Relaxed structures from a DFT study of these cases:
- solid Ir(C5H6ClO2)3 (C5H6ClO2 has SMILES CC(=O)C(Cl)=C(C)[O-]); molecular crystal, 2 formula units per primitive cell, hypothetical packing copied from the Fe analogue
- gaseous Ir(C5H6ClO2)3 (C5H6ClO2 has SMILES CC(=O)C(Cl)=C(C)[O-]); 2 formula units per primitive cell, hypothetical packing copied from the Fe analogue

They can include metastable forms, forms that only their symmetry keeps from distorting, and reference structures, such as a clean host or a free molecule. Many lattices were held, and may come from another functional.

The crystal (Ir(C5H6ClO2)3), relaxed in rev-vdW-DF2 with the lattice free:
{"group": "C2/c", "cell": {"a": 15.739, "b": 9.34, "c": 12.629, "beta": 100.48}, "sites": [["C", "4e", 0, 0.3647, 0.75], ["C", "8f", 0.0329, 0.43, 0.8499], ["C", "8f", 0.062, 0.3411, 0.9483], ["C", "8f", 0.1176, 0.1115, 0.4042], ["C", "8f", 0.1337, 0.0279, 0.5075], ["C", "8f", 0.1838, 0.2284, 0.2564], ["C", "8f", 0.1869, 0.1514, 0.3533], ["C", "8f", 0.2375, 0.2575, 0.7945], ["Cl", "4e", 0, 0.176, 0.75], ["Cl", "8f", 0.2095, 0.4004, 0.5809], ["H", "8f", 0.0095, 0.2716, 0.9652], ["H", "8f", 0.0724, 0.0051, 0.0299], ["H", "8f", 0.0832, 0.4098, 0.0182], ["H", "8f", 0.1153, 0.2699, 0.9366], ["H", "8f", 0.1698, 0.0956, 0.572], ["H", "8f", 0.1743, 0.0667, 0.0016], ["H", "8f", 0.188, 0.1888, 0.7461], ["H", "8f", 0.2069, 0.3627, 0.8006], ["H", "8f", 0.2432, 0.2911, 0.1256], ["Ir", "4e", 0, 0.2877, 0.25], ["O", "8f", 0.0374, 0.1429, 0.3685], ["O", "8f", 0.041, 0.4332, 0.3654], ["O", "8f", 0.1158, 0.2912, 0.2039]]}

A free molecule (15 C, 3 Cl, 18 H, 1 Ir and 6 O atoms), relaxed in rev-vdW-DF2:
43
pbc="F F F"
H -1.574 -1.817 4.305
H -1.603 -2.904 2.874
H -3.05 -1.947 3.345
H -1.43 3.78 1.71
H -1.429 3.242 3.425
H -2.913 3.113 2.476
H 2.473 3.542 -2.377
H 1.385 2.485 -3.341
H 3.134 2.107 -3.166
H 3.476 0.143 2.675
H 4.717 0.347 1.392
H 4.045 1.776 2.183
H -3.837 -0.039 -2.128
H -3.907 -1.816 -2.392
H -3.225 -0.779 -3.648
H 2.01 -3.466 -1.789
H 1.208 -3.362 -3.395
H 0.521 -4.407 -2.148
Cl -2.729 0.789 4.125
Cl 4.374 2.366 -0.599
Cl -1.644 -3.154 -3.525
O -0.775 -1.242 1.376
O -0.707 1.67 0.864
O 0.73 1.156 -1.472
O 1.645 0.128 1.146
O -1.719 -0.107 -1.034
O 0.826 -1.606 -0.88
C -1.77 0.512 2.675
C 2.836 1.534 -0.389
C -1.066 -2.046 -2.286
C -1.469 -0.839 2.388
C -1.403 1.669 1.952
C 1.909 1.683 -1.444
C 2.693 0.806 0.814
C -1.962 -1.017 -1.918
C 0.232 -2.302 -1.791
C -1.952 -1.947 3.28
C -1.817 3.036 2.416
C 2.242 2.503 -2.658
C 3.798 0.763 1.831
C -3.317 -0.902 -2.558
C 1.046 -3.453 -2.31
Ir 0 0 0
